Relaxed structures from a DFT study of an O vacancy in a stack of monoclinic HfO2(010) between TiN(001) electrodes with 7.5 more O per nm²

They can include metastable forms and reference structures, such as a clean host or a free molecule. Learned potentials proposed many of the starting structures, and made any amorphous part.

A periodic cell (Hf56N60O127Ti60, net moment 1 μB), relaxed in r2SCAN:
303
Lattice="10.59 0 0 3.6134 10.0883 0 0.1705 -0.6816 30.7804" pbc="T T T"
Ti 1.563 4.251 0.056
Ti 3.883 5.98 0.069
Ti 12.741 8.496 0.051
Ti 3.283 1.727 0.177
N 10.082 4.841 0.22
N 5.944 5.495 0.247
N 8.289 7.237 0.161
N 9.578 0.38 0.343
N 1.213 2.17 0.323
N 7.564 3.107 0.341
N 3.581 3.861 0.304
N 12.421 6.386 0.265
N 4.252 7.987 0.348
N 10.697 8.9 0.261
N 5.296 1.435 0.357
N 6.576 9.704 0.353
Ti 8.31 7.235 2.11
Ti 7.684 3.026 2.247
Ti 10.013 4.731 2.152
Ti 9.444 0.508 2.297
N 7.384 0.925 2.258
Ti 5.333 1.346 2.346
Ti 1.166 2.186 2.325
N 12.086 4.289 2.276
N 8.007 5.155 2.306
Ti 5.97 5.551 2.293
N 3.889 5.96 2.313
Ti 12.397 6.387 2.321
N 12.733 8.48 2.329
Ti 10.648 8.915 2.271
Ti 6.589 9.688 2.337
N 0.916 0.058 2.372
N 3.255 1.756 2.352
N 9.728 2.623 2.396
N 5.625 3.457 2.394
Ti 3.602 3.87 2.371
N 10.34 6.813 2.385
N 6.285 7.621 2.39
Ti 4.231 8.051 2.376
N 8.627 9.309 2.368
Ti 12.065 4.304 4.436
Ti 0.889 0.081 4.49
N 9.428 0.505 4.464
Ti 7.375 0.923 4.471
N 5.322 1.34 4.479
Ti 3.267 1.762 4.46
N 1.196 2.188 4.466
Ti 9.723 2.64 4.465
N 7.687 3.039 4.49
Ti 5.652 3.459 4.497
N 3.565 3.867 4.477
N 10.044 4.715 4.456
Ti 8.023 5.125 4.491
N 5.96 5.539 4.478
Ti 3.882 5.964 4.483
N 12.399 6.394 4.479
Ti 10.344 6.805 4.464
N 8.318 7.219 4.501
Ti 6.293 7.625 4.521
N 4.203 8.064 4.483
Ti 12.706 8.481 4.456
N 10.674 8.897 4.465
Ti 8.644 9.29 4.487
N 6.575 9.742 4.487
N 0.905 0.085 6.596
Ti 9.408 0.499 6.621
Ti 5.309 1.343 6.622
N 3.249 1.776 6.588
Ti 1.188 2.235 6.616
N 9.737 2.622 6.593
N 5.63 3.451 6.623
Ti 3.534 3.877 6.598
N 12.077 4.31 6.568
N 8.021 5.127 6.584
Ti 5.965 5.541 6.637
Ti 4.165 8.067 6.584
N 12.725 8.489 6.569
N 8.629 9.316 6.567
Ti 6.61 9.744 6.615
N 7.37 0.925 6.675
Ti 7.718 3.018 6.677
N 3.878 5.97 6.652
Ti 12.386 6.394 6.682
N 10.349 6.786 6.662
N 6.271 7.641 6.673
Ti 10.674 8.917 6.689
Ti 8.348 7.203 6.783
Ti 10.055 4.698 6.863
N 9.455 0.413 8.592
N 5.231 1.418 8.597
N 1.214 2.188 8.598
N 3.537 3.922 8.613
N 10.686 8.877 8.637
N 6.58 9.742 8.631
N 7.672 3.033 8.695
N 5.942 5.538 8.687
N 12.418 6.508 8.687
N 8.278 7.198 8.743
N 4.189 8.069 8.654
Ti 0.886 0.112 8.778
N 10.064 4.681 8.787
Ti 5.606 3.431 8.895
Ti 3.896 5.957 8.865
Ti 6.226 7.688 8.896
Ti 7.405 0.875 9.046
Ti 3.234 1.812 9.183
Ti 10.348 6.907 9.287
Ti 12.778 8.438 9.272
Ti 9.652 2.588 9.475
Ti 1.579 4.03 9.478
Ti 8.456 9.66 9.531
Ti 7.983 5.065 9.577
O 1.033 0.385 10.533
O 6.385 0.382 10.533
O 8.608 1.284 10.61
O 3.788 0.775 10.741
O 2.732 2.991 10.677
O 5.54 3.299 10.68
O 10.874 3.062 10.809
O 3.914 5.883 10.842
O 11.309 7.823 10.809
O 6.053 7.922 10.832
O 9.314 6.176 10.861
O 8.602 3.725 10.984
O 11.97 5.277 10.968
O 13.629 8.419 11.022
O 6.902 5.515 11.076
O 8.55 8.593 11.119
Hf 10.275 4.706 11.941
Hf 4.814 9.105 11.915
Hf 5.165 4.771 11.975
Hf 10.256 9.162 12.042
Hf 12.876 6.774 12.079
Hf 7.594 7.061 12.179
Hf 3.072 1.886 12.328
Hf 8.353 2.093 12.398
O 1.551 0.739 13.053
O 6.865 0.839 13.076
O 4.482 3.244 13.278
O 6.121 5.939 13.336
O 11.39 5.856 13.285
O 9.788 3.285 13.428
O 11.674 8.337 13.401
O 6.363 8.399 13.427
O 1.907 3.191 13.511
O 7.128 3.322 13.509
O 3.5 5.674 13.454
O 8.765 5.728 13.469
O 3.697 8.213 13.45
O 9.044 8.266 13.502
O 9.459 0.8 13.591
O 4.195 0.776 13.668
Hf 11.088 1.913 14.393
Hf 5.758 1.953 14.415
Hf 4.94 6.984 14.535
Hf 10.276 6.952 14.517
Hf 12.917 9.237 14.837
Hf 3.103 4.169 14.871
Hf 8.407 4.216 14.905
Hf 7.631 9.258 14.877
O 0.407 0.215 15.574
O 5.717 0.24 15.61
O 4.763 5.301 15.711
O 10.051 5.293 15.687
O 1.677 2.807 15.996
O 4.329 2.811 15.953
O 6.971 2.837 15.999
O 9.624 2.813 15.995
O 3.509 7.869 16.045
O 6.178 7.859 16.002
O 8.813 7.875 16.043
O 11.475 7.877 15.964
O 3.043 0.227 16.342
O 8.343 0.228 16.322
O 2.125 5.308 16.267
O 7.468 5.319 16.349
Hf 11.053 4.192 17.047
Hf 10.25 9.251 17.04
Hf 5.772 4.209 17.065
Hf 4.924 9.277 17.058
Hf 7.5 7.046 17.448
Hf 3.072 1.946 17.463
Hf 8.367 1.935 17.462
Hf 12.826 6.983 17.481
O 1.353 0.894 18.169
O 6.658 0.859 18.185
O 11.089 5.922 18.21
O 5.964 5.881 18.316
O 4.504 3.314 18.508
O 9.779 3.347 18.532
O 1.855 3.336 18.604
O 7.157 3.32 18.618
O 8.951 8.215 18.558
O 3.678 8.372 18.555
O 6.315 8.391 18.599
O 11.628 8.381 18.609
O 4.006 0.858 18.941
O 3.217 5.899 18.892
O 9.301 0.889 18.952
Hf 5.711 1.925 19.637
Hf 11.018 1.947 19.636
Hf 4.892 6.991 19.657
Hf 10.249 7.015 19.696
Hf 8.4 4.121 20.113
Hf 3.117 4.208 20.077
Hf 7.584 9.246 20.094
Hf 12.9 9.268 20.087
O 10.06 5.273 20.737
O 0.414 0.23 20.759
O 5.699 0.203 20.756
O 4.787 5.297 20.824
O 1.679 2.828 21.12
O 6.977 2.809 21.132
O 6.159 7.864 21.113
O 11.467 7.869 21.128
O 4.332 2.815 21.161
O 9.617 2.807 21.172
O 3.519 7.879 21.219
O 8.819 7.854 21.195
O 7.444 5.301 21.445
O 3.048 0.221 21.547
O 12.725 5.304 21.474
O 8.34 0.225 21.553
Hf 5.764 4.213 22.23
Hf 11.055 4.211 22.216
Hf 4.945 9.252 22.261
Hf 10.238 9.26 22.269
Hf 3.067 1.938 22.667
Hf 8.357 1.92 22.7
Hf 7.548 6.999 22.669
Hf 12.853 6.989 22.686
O 1.345 0.88 23.372
O 6.633 0.874 23.397
O 11.181 5.877 23.42
O 5.899 5.88 23.457
O 1.829 3.326 23.741
O 4.491 3.338 23.672
O 9.785 3.331 23.658
O 6.346 8.386 23.719
O 8.983 8.381 23.73
O 11.637 8.371 23.747
O 7.12 3.316 23.757
O 3.695 8.382 23.778
O 3.271 5.902 24.038
O 8.579 5.894 23.997
O 3.988 0.901 24.139
O 9.271 0.871 24.145
Hf 10.977 1.955 24.839
Hf 10.213 6.987 24.822
Hf 5.676 1.969 24.875
Hf 4.922 7.011 24.853
Hf 3.054 4.211 25.184
Hf 8.328 4.251 25.186
Hf 7.543 9.29 25.31
Hf 12.863 9.251 25.332
O 10.842 0.321 26.046
O 5.567 0.307 26.104
O 9.542 2.934 26.217
O 9.827 5.478 26.248
O 11.496 7.871 26.24
O 6.145 7.989 26.203
O 1.629 2.797 26.32
O 6.905 2.87 26.324
O 4.298 2.979 26.267
O 4.508 5.524 26.273
O 8.832 7.925 26.292
O 7.202 5.346 26.409
O 12.473 5.255 26.401
O 3.555 7.952 26.452
O 8.156 0.27 26.697
O 2.89 0.366 26.669
Hf 10.257 9.108 27.344
Hf 4.998 9.275 27.366
Hf 10.985 4.154 27.542
Hf 5.705 4.422 27.621
Hf 8.307 2.066 27.689
Hf 3.167 2.111 27.812
Hf 2.805 6.456 27.753
Hf 8.298 6.508 27.758
O 10.024 2.619 28.608
O 11.659 5.702 28.649
O 4.919 2.815 28.714
O 6.599 5.922 28.722
O 9.95 7.489 28.742
O 0.609 0.296 28.94
O 1.919 3.292 28.905
O 7.249 3.405 28.911
O 9.24 5.04 28.85
O 4.05 5.352 28.894
O 7.668 8.136 28.903
O 12.99 7.93 29.045
O 5.241 8.169 29.048
O 6.3 -0.154 29.112
O 3.292 0.747 29.202
O 8.512 0.797 29.247
Ti 10.233 1.393 30.046
Ti 10.572 6.126 30.158
Ti 8.876 8.613 30.226
Ti 6.416 7.079 30.269
Ti 8.187 4.347 30.432
Ti 5.753 2.834 30.48
Ti 4.802 9.281 30.563
Ti 7.455 0.306 30.712

A periodic cell (Hf56N60O127Ti60), relaxed in r2SCAN:
303
Lattice="10.59 0 0 3.6134 10.0883 0 0.1705 -0.6816 30.7804" pbc="T T T"
Ti 1.568 4.246 0.082
Ti 3.899 5.968 0.093
Ti 12.758 8.489 0.056
Ti 3.295 1.719 0.184
N 10.094 4.82 0.219
N 8.308 7.231 0.161
N 9.582 0.379 0.343
N 1.224 2.158 0.321
N 7.596 3.09 0.334
N 3.596 3.849 0.299
N 5.956 5.474 0.251
N 12.433 6.379 0.262
N 4.262 7.983 0.346
N 10.708 8.891 0.258
N 5.309 1.422 0.357
N 6.593 9.698 0.352
Ti 8.324 7.226 2.113
Ti 7.7 3.014 2.248
Ti 10.027 4.72 2.164
Ti 9.456 0.498 2.309
N 7.397 0.914 2.256
Ti 5.351 1.336 2.346
N 3.27 1.746 2.349
Ti 1.178 2.175 2.326
N 12.102 4.279 2.267
N 8.021 5.144 2.297
Ti 5.988 5.539 2.289
N 3.905 5.951 2.305
Ti 12.408 6.381 2.32
N 12.747 8.472 2.326
Ti 10.66 8.906 2.267
Ti 6.604 9.681 2.339
N 0.931 0.049 2.363
N 9.742 2.613 2.389
N 5.643 3.444 2.388
Ti 3.615 3.857 2.369
N 10.357 6.804 2.375
N 6.299 7.612 2.384
Ti 4.252 8.044 2.372
N 8.643 9.3 2.364
Ti 12.081 4.295 4.423
Ti 0.906 0.071 4.487
N 9.444 0.494 4.459
Ti 7.39 0.913 4.471
N 5.335 1.331 4.482
Ti 3.283 1.755 4.456
N 1.211 2.18 4.458
Ti 9.734 2.629 4.46
N 7.702 3.028 4.484
Ti 5.668 3.445 4.493
N 3.582 3.857 4.468
N 10.058 4.706 4.452
Ti 8.037 5.113 4.484
N 5.977 5.529 4.471
Ti 3.901 5.957 4.475
N 12.416 6.385 4.473
Ti 10.356 6.801 4.46
N 8.335 7.208 4.492
Ti 6.311 7.619 4.523
N 4.22 8.057 4.474
Ti 12.724 8.47 4.451
N 10.691 8.886 4.459
Ti 8.658 9.285 4.483
N 6.591 9.734 4.484
N 0.92 0.081 6.593
Ti 9.427 0.491 6.597
Ti 5.324 1.328 6.629
N 3.258 1.776 6.581
Ti 1.198 2.233 6.601
N 9.75 2.614 6.58
N 5.646 3.442 6.619
Ti 3.551 3.868 6.571
N 12.093 4.302 6.563
N 8.036 5.11 6.57
Ti 5.986 5.532 6.623
N 3.897 5.963 6.643
N 10.371 6.771 6.648
Ti 4.187 8.06 6.574
N 12.749 8.472 6.558
N 8.65 9.302 6.556
Ti 6.626 9.741 6.615
N 7.382 0.912 6.686
Ti 7.733 3.007 6.674
Ti 12.402 6.377 6.653
N 6.29 7.635 6.677
Ti 10.691 8.901 6.693
Ti 10.068 4.688 6.83
Ti 8.366 7.193 6.776
N 9.469 0.409 8.586
N 5.202 1.443 8.598
N 1.211 2.214 8.59
N 3.543 3.929 8.597
N 4.207 8.066 8.643
N 10.788 8.828 8.613
N 6.578 9.757 8.622
N 7.686 3.022 8.687
N 5.96 5.534 8.684
N 12.436 6.446 8.69
N 8.299 7.098 8.725
Ti 0.896 0.11 8.756
N 10.082 4.68 8.783
Ti 3.9 5.946 8.833
Ti 5.634 3.424 8.881
Ti 6.235 7.666 8.853
Ti 7.469 0.852 9.011
Ti 3.18 1.924 9.153
Ti 12.801 8.421 9.232
Ti 10.364 6.899 9.278
Ti 12.142 4.12 9.429
Ti 9.673 2.608 9.478
Ti 7.985 5.106 9.537
Ti 8.347 9.815 9.624
O 1.058 0.411 10.522
O 6.421 0.377 10.491
O 8.643 1.288 10.615
O 2.726 3.065 10.672
O 5.558 3.29 10.681
O 3.756 0.838 10.769
O 10.882 3.083 10.816
O 11.313 7.828 10.818
O 6.054 7.937 10.828
O 3.899 5.887 10.851
O 9.308 6.2 10.875
O 8.599 3.741 10.991
O 11.951 5.302 10.973
O 13.637 8.426 11.008
O 6.9 5.526 11.069
O 8.539 8.623 11.111
Hf 10.259 4.718 11.93
Hf 5.172 4.779 11.933
Hf 4.808 9.128 11.884
Hf 12.862 6.789 12.05
Hf 10.256 9.178 12.012
Hf 7.576 7.083 12.149
Hf 3.009 1.967 12.324
Hf 8.327 2.124 12.371
O 6.821 0.879 13.04
O 1.513 0.784 13.053
O 4.45 3.296 13.284
O 11.361 5.889 13.276
O 6.091 5.964 13.321
O 9.758 3.314 13.44
O 6.342 8.429 13.416
O 11.647 8.37 13.409
O 1.868 3.248 13.529
O 7.107 3.354 13.521
O 3.457 5.729 13.5
O 8.732 5.762 13.499
O 3.679 8.271 13.452
O 9.025 8.303 13.493
O 9.417 0.837 13.605
O 4.156 0.839 13.657
Hf 11.056 1.939 14.39
Hf 5.739 1.99 14.394
Hf 4.899 7.001 14.496
Hf 10.252 6.972 14.497
Hf 7.61 9.312 14.823
Hf 12.897 9.256 14.812
Hf 3.091 4.203 14.877
Hf 8.397 4.24 14.898
O 0.368 0.254 15.583
O 5.708 0.278 15.592
O 10.039 5.321 15.7
O 4.764 5.344 15.752
O 1.662 2.825 16.004
O 4.315 2.842 15.959
O 9.604 2.835 16.014
O 6.949 2.869 16.016
O 3.479 7.897 16.047
O 6.128 7.902 15.973
O 8.78 7.94 16.036
O 11.448 7.886 15.972
O 3.019 0.242 16.333
O 8.309 0.236 16.323
O 12.695 5.327 16.283
O 7.477 5.338 16.395
Hf 10.235 9.268 17.01
Hf 5.759 4.224 17.084
Hf 11.039 4.212 17.05
Hf 4.877 9.313 17.051
Hf 7.395 7.123 17.342
Hf 3.059 1.957 17.448
Hf 8.344 1.942 17.453
Hf 12.806 7.005 17.476
O 6.633 0.845 18.187
O 1.329 0.919 18.163
O 11.071 5.931 18.241
O 6.07 5.874 18.405
O 4.492 3.308 18.513
O 1.841 3.346 18.605
O 7.137 3.298 18.647
O 9.743 3.385 18.555
O 8.878 7.993 18.602
O 3.647 8.384 18.558
O 6.26 8.427 18.581
O 11.6 8.405 18.622
O 3.995 0.83 18.925
O 3.245 5.895 18.855
O 9.283 0.918 18.959
Hf 5.676 1.9 19.642
Hf 11.016 1.96 19.635
Hf 4.877 6.999 19.66
Hf 10.311 7.044 19.761
Hf 3.102 4.219 20.076
Hf 7.565 9.223 20.099
Hf 12.902 9.299 20.097
Hf 8.365 3.991 20.177
O 5.686 0.171 20.746
O 9.969 5.268 20.683
O 0.416 0.241 20.753
O 4.749 5.309 20.846
O 1.66 2.846 21.118
O 6.164 7.857 21.101
O 11.49 7.899 21.146
O 4.312 2.813 21.152
O 6.954 2.765 21.16
O 9.605 2.773 21.204
O 8.832 7.836 21.211
O 3.522 7.89 21.218
O 7.419 5.283 21.403
O 12.665 5.341 21.422
O 3.042 0.218 21.539
O 8.329 0.235 21.566
Hf 5.741 4.211 22.243
Hf 11.04 4.22 22.227
Hf 4.945 9.25 22.273
Hf 10.229 9.264 22.302
Hf 3.055 1.935 22.677
Hf 7.545 6.983 22.676
Hf 12.857 6.995 22.699
Hf 8.343 1.9 22.753
O 1.334 0.881 23.369
O 6.619 0.866 23.418
O 11.166 5.888 23.4
O 5.894 5.874 23.451
O 1.812 3.341 23.722
O 4.474 3.33 23.666
O 9.775 3.329 23.663
O 6.345 8.379 23.706
O 8.975 8.372 23.738
O 11.636 8.37 23.748
O 7.104 3.318 23.762
O 3.693 8.376 23.778
O 3.264 5.887 24.023
O 8.572 5.876 23.987
O 3.974 0.894 24.135
O 9.267 0.856 24.162
Hf 10.202 6.979 24.841
Hf 5.657 1.976 24.906
Hf 10.969 1.957 24.859
Hf 4.915 7.004 24.867
Hf 3.041 4.207 25.199
Hf 8.317 4.247 25.209
Hf 7.531 9.29 25.323
Hf 12.857 9.241 25.356
O 5.551 0.304 26.11
O 10.834 0.318 26.053
O 9.538 2.924 26.217
O 9.825 5.468 26.24
O 11.486 7.864 26.238
O 6.133 7.99 26.197
O 1.629 2.799 26.306
O 6.908 2.865 26.324
O 4.287 2.963 26.259
O 4.509 5.504 26.256
O 8.824 7.918 26.293
O 12.469 5.261 26.401
O 7.2 5.351 26.42
O 3.553 7.941 26.452
O 8.144 0.263 26.693
O 2.879 0.363 26.671
Hf 10.248 9.103 27.355
Hf 4.99 9.279 27.389
Hf 10.987 4.149 27.569
Hf 8.309 2.056 27.706
Hf 5.705 4.436 27.654
Hf 3.17 2.107 27.832
Hf 2.807 6.448 27.775
Hf 8.305 6.507 27.781
O 10.025 2.609 28.608
O 4.926 2.808 28.709
O 11.666 5.701 28.654
O 6.608 5.925 28.736
O 9.962 7.486 28.74
O 9.253 5.03 28.849
O 0.609 0.303 28.948
O 1.919 3.291 28.897
O 7.253 3.402 28.911
O 4.067 5.344 28.886
O 7.68 8.14 28.906
O 13.005 7.931 29.042
O 6.305 -0.152 29.111
O 5.25 8.169 29.051
O 3.299 0.736 29.202
O 8.524 0.774 29.237
Ti 10.225 1.405 30.082
Ti 10.58 6.125 30.18
Ti 8.887 8.615 30.242
Ti 6.422 7.1 30.284
Ti 8.202 4.334 30.445
Ti 5.765 2.817 30.486
Ti 4.801 9.298 30.569
Ti 7.475 0.293 30.714

A periodic cell (Hf56N60O127Ti60, net moment 1 μB), relaxed in r2SCAN:
303
Lattice="10.59 0 0 3.6134 10.0883 0 0.1705 -0.6816 30.7804" pbc="T T T"
Ti 12.761 8.488 0.048
Ti 1.578 4.245 0.054
Ti 3.898 5.971 0.071
Ti 3.297 1.721 0.174
N 10.097 4.829 0.217
N 5.959 5.48 0.247
N 8.303 7.232 0.159
N 9.586 0.377 0.34
N 1.227 2.163 0.321
N 7.588 3.093 0.334
N 3.597 3.853 0.299
N 12.438 6.378 0.263
N 4.266 7.982 0.344
N 10.711 8.89 0.257
N 5.311 1.427 0.356
N 6.591 9.7 0.351
Ti 10.029 4.721 2.148
Ti 8.326 7.225 2.108
Ti 7.7 3.014 2.242
Ti 9.459 0.496 2.302
N 7.399 0.913 2.257
Ti 5.352 1.336 2.341
Ti 1.181 2.175 2.321
N 12.103 4.28 2.271
N 8.024 5.143 2.298
Ti 5.988 5.539 2.288
N 3.907 5.95 2.307
Ti 12.413 6.38 2.318
N 12.75 8.47 2.325
Ti 10.664 8.905 2.263
Ti 6.605 9.681 2.334
N 0.933 0.049 2.365
N 3.271 1.746 2.351
N 9.744 2.613 2.391
N 5.644 3.444 2.39
Ti 3.619 3.858 2.369
N 10.358 6.803 2.379
N 6.302 7.612 2.386
Ti 4.252 8.042 2.371
N 8.645 9.3 2.365
Ti 12.082 4.293 4.43
Ti 0.908 0.071 4.487
N 9.445 0.493 4.46
Ti 7.392 0.91 4.472
N 5.338 1.329 4.484
Ti 3.285 1.751 4.458
N 1.213 2.178 4.46
Ti 9.736 2.627 4.461
N 7.704 3.026 4.486
Ti 5.671 3.443 4.493
N 3.584 3.856 4.469
N 10.06 4.703 4.454
Ti 8.039 5.112 4.486
N 5.979 5.528 4.473
Ti 3.903 5.955 4.475
N 12.418 6.382 4.473
Ti 10.357 6.798 4.46
N 8.337 7.206 4.493
Ti 6.315 7.617 4.518
N 4.223 8.054 4.477
Ti 12.726 8.468 4.453
N 10.693 8.884 4.46
Ti 8.661 9.283 4.484
N 6.594 9.732 4.486
N 0.922 0.076 6.594
Ti 9.431 0.486 6.604
Ti 5.325 1.325 6.641
N 3.26 1.772 6.581
Ti 1.202 2.228 6.611
N 9.752 2.61 6.581
N 5.647 3.44 6.621
Ti 3.555 3.867 6.576
N 12.095 4.298 6.562
N 8.039 5.107 6.568
Ti 5.984 5.53 6.627
N 3.9 5.959 6.642
N 10.373 6.767 6.649
Ti 4.188 8.053 6.577
N 12.752 8.466 6.557
N 8.652 9.297 6.555
Ti 6.626 9.734 6.624
N 7.385 0.908 6.687
Ti 7.733 3.004 6.681
Ti 12.409 6.372 6.658
N 6.294 7.63 6.676
Ti 10.696 8.896 6.703
Ti 10.071 4.684 6.837
Ti 8.368 7.189 6.796
N 9.472 0.397 8.588
N 5.201 1.442 8.604
N 1.217 2.207 8.594
N 3.542 3.927 8.603
N 4.21 8.057 8.647
N 10.803 8.819 8.614
N 6.58 9.747 8.625
N 7.686 3.019 8.689
N 5.96 5.531 8.685
N 12.438 6.434 8.697
N 8.3 7.083 8.728
Ti 0.897 0.102 8.771
N 10.093 4.676 8.785
Ti 5.636 3.421 8.896
Ti 3.908 5.939 8.867
Ti 6.23 7.664 8.887
Ti 7.475 0.847 9.021
Ti 3.173 1.93 9.163
Ti 10.369 6.888 9.29
Ti 12.801 8.407 9.251
Ti 9.68 2.613 9.493
Ti 12.145 4.133 9.454
Ti 7.988 5.099 9.563
Ti 8.341 9.82 9.66
O 1.055 0.395 10.527
O 6.426 0.36 10.493
O 8.643 1.291 10.612
O 2.729 3.049 10.679
O 5.56 3.297 10.684
O 3.751 0.832 10.778
O 10.89 3.087 10.819
O 3.918 5.88 10.843
O 11.318 7.822 10.814
O 6.056 7.936 10.828
O 9.32 6.19 10.874
O 8.61 3.737 10.987
O 11.964 5.301 10.992
O 13.642 8.419 11.016
O 6.903 5.525 11.076
O 8.544 8.609 11.114
Hf 4.81 9.119 11.914
Hf 10.267 4.718 11.957
Hf 5.171 4.774 11.97
Hf 10.262 9.162 12.033
Hf 12.87 6.796 12.093
Hf 7.585 7.072 12.178
Hf 3.007 1.953 12.354
Hf 8.327 2.112 12.385
O 6.822 0.86 13.042
O 1.504 0.771 13.057
O 4.448 3.272 13.282
O 11.374 5.879 13.298
O 6.105 5.962 13.331
O 9.756 3.297 13.433
O 6.35 8.422 13.42
O 11.665 8.354 13.402
O 1.86 3.234 13.527
O 7.095 3.343 13.501
O 3.481 5.7 13.471
O 8.745 5.744 13.477
O 3.685 8.239 13.455
O 9.032 8.285 13.497
O 9.413 0.823 13.612
O 4.145 0.813 13.672
Hf 11.048 1.931 14.411
Hf 5.731 1.968 14.406
Hf 4.922 6.999 14.535
Hf 10.253 6.967 14.524
Hf 12.899 9.252 14.843
Hf 3.084 4.197 14.885
Hf 8.382 4.228 14.905
Hf 7.611 9.28 14.87
O 0.385 0.23 15.582
O 5.703 0.255 15.594
O 4.745 5.319 15.716
O 10.028 5.305 15.692
O 1.656 2.822 16.004
O 4.309 2.829 15.955
O 6.951 2.849 15.993
O 9.602 2.826 15.999
O 3.492 7.882 16.05
O 6.162 7.875 15.999
O 8.794 7.894 16.042
O 11.456 7.892 15.967
O 3.028 0.24 16.345
O 8.323 0.24 16.328
O 7.446 5.333 16.347
O 12.694 5.325 16.276
Hf 10.229 9.267 17.038
Hf 5.755 4.22 17.067
Hf 11.032 4.208 17.053
Hf 4.908 9.289 17.061
Hf 7.482 7.06 17.445
Hf 8.347 1.946 17.465
Hf 3.054 1.959 17.465
Hf 12.808 7.001 17.487
O 1.336 0.906 18.172
O 6.634 0.874 18.181
O 11.071 5.936 18.213
O 5.945 5.894 18.315
O 4.486 3.326 18.51
O 9.761 3.359 18.535
O 1.837 3.349 18.608
O 7.138 3.332 18.617
O 8.932 8.227 18.558
O 3.661 8.385 18.558
O 6.297 8.404 18.599
O 11.608 8.397 18.61
O 3.987 0.87 18.944
O 3.199 5.912 18.896
O 9.281 0.902 18.955
Hf 5.693 1.936 19.64
Hf 11.001 1.958 19.639
Hf 4.876 7.001 19.658
Hf 10.23 7.027 19.699
Hf 8.385 4.132 20.114
Hf 3.102 4.218 20.079
Hf 7.568 9.257 20.094
Hf 12.884 9.279 20.088
O 10.045 5.284 20.74
O 0.398 0.24 20.761
O 5.685 0.213 20.756
O 4.773 5.306 20.825
O 1.665 2.837 21.122
O 6.963 2.819 21.131
O 6.145 7.874 21.113
O 11.452 7.878 21.128
O 4.318 2.825 21.162
O 9.602 2.817 21.174
O 3.504 7.889 21.22
O 8.804 7.865 21.196
O 7.429 5.312 21.445
O 3.034 0.23 21.548
O 12.711 5.313 21.475
O 8.325 0.235 21.554
Hf 5.751 4.222 22.231
Hf 11.042 4.22 22.217
Hf 4.932 9.26 22.261
Hf 10.225 9.269 22.269
Hf 3.056 1.945 22.67
Hf 8.345 1.928 22.702
Hf 7.536 7.007 22.671
Hf 12.841 6.997 22.687
O 1.335 0.886 23.373
O 6.621 0.882 23.398
O 11.17 5.884 23.421
O 5.888 5.887 23.459
O 1.819 3.333 23.741
O 4.482 3.344 23.673
O 9.775 3.339 23.66
O 6.334 8.394 23.718
O 8.971 8.389 23.731
O 11.625 8.379 23.745
O 7.11 3.324 23.757
O 3.683 8.389 23.778
O 3.26 5.909 24.039
O 8.567 5.901 23.998
O 3.977 0.908 24.141
O 9.261 0.878 24.144
Hf 10.968 1.962 24.84
Hf 10.202 6.994 24.822
Hf 5.668 1.976 24.878
Hf 4.911 7.019 24.853
Hf 3.046 4.216 25.183
Hf 8.321 4.256 25.186
Hf 7.532 9.295 25.311
Hf 12.853 9.257 25.329
O 10.829 0.328 26.048
O 5.554 0.313 26.107
O 9.538 2.941 26.218
O 9.822 5.483 26.248
O 11.486 7.877 26.235
O 6.134 7.996 26.202
O 1.626 2.801 26.318
O 6.903 2.873 26.323
O 4.294 2.986 26.267
O 4.501 5.53 26.275
O 8.822 7.929 26.293
O 12.467 5.26 26.399
O 7.198 5.35 26.411
O 3.545 7.956 26.45
O 8.144 0.275 26.69
O 2.878 0.369 26.669
Hf 10.249 9.111 27.34
Hf 4.985 9.28 27.367
Hf 10.984 4.157 27.544
Hf 5.704 4.426 27.623
Hf 8.309 2.066 27.688
Hf 3.169 2.111 27.81
Hf 2.812 6.451 27.751
Hf 8.302 6.507 27.76
O 10.026 2.618 28.607
O 4.927 2.81 28.709
O 11.667 5.701 28.651
O 6.604 5.923 28.724
O 9.957 7.488 28.739
O 9.248 5.037 28.85
O 0.616 0.304 28.944
O 1.923 3.292 28.903
O 7.254 3.404 28.911
O 4.059 5.346 28.892
O 7.677 8.136 28.904
O 13.007 7.927 29.043
O 5.25 8.177 29.046
O 6.311 -0.156 29.113
O 3.305 0.745 29.2
O 8.525 0.786 29.236
Ti 10.233 1.401 30.056
Ti 10.581 6.127 30.159
Ti 8.886 8.61 30.228
Ti 6.424 7.087 30.267
Ti 8.199 4.34 30.434
Ti 5.766 2.824 30.473
Ti 4.809 9.29 30.562
Ti 7.475 0.294 30.705
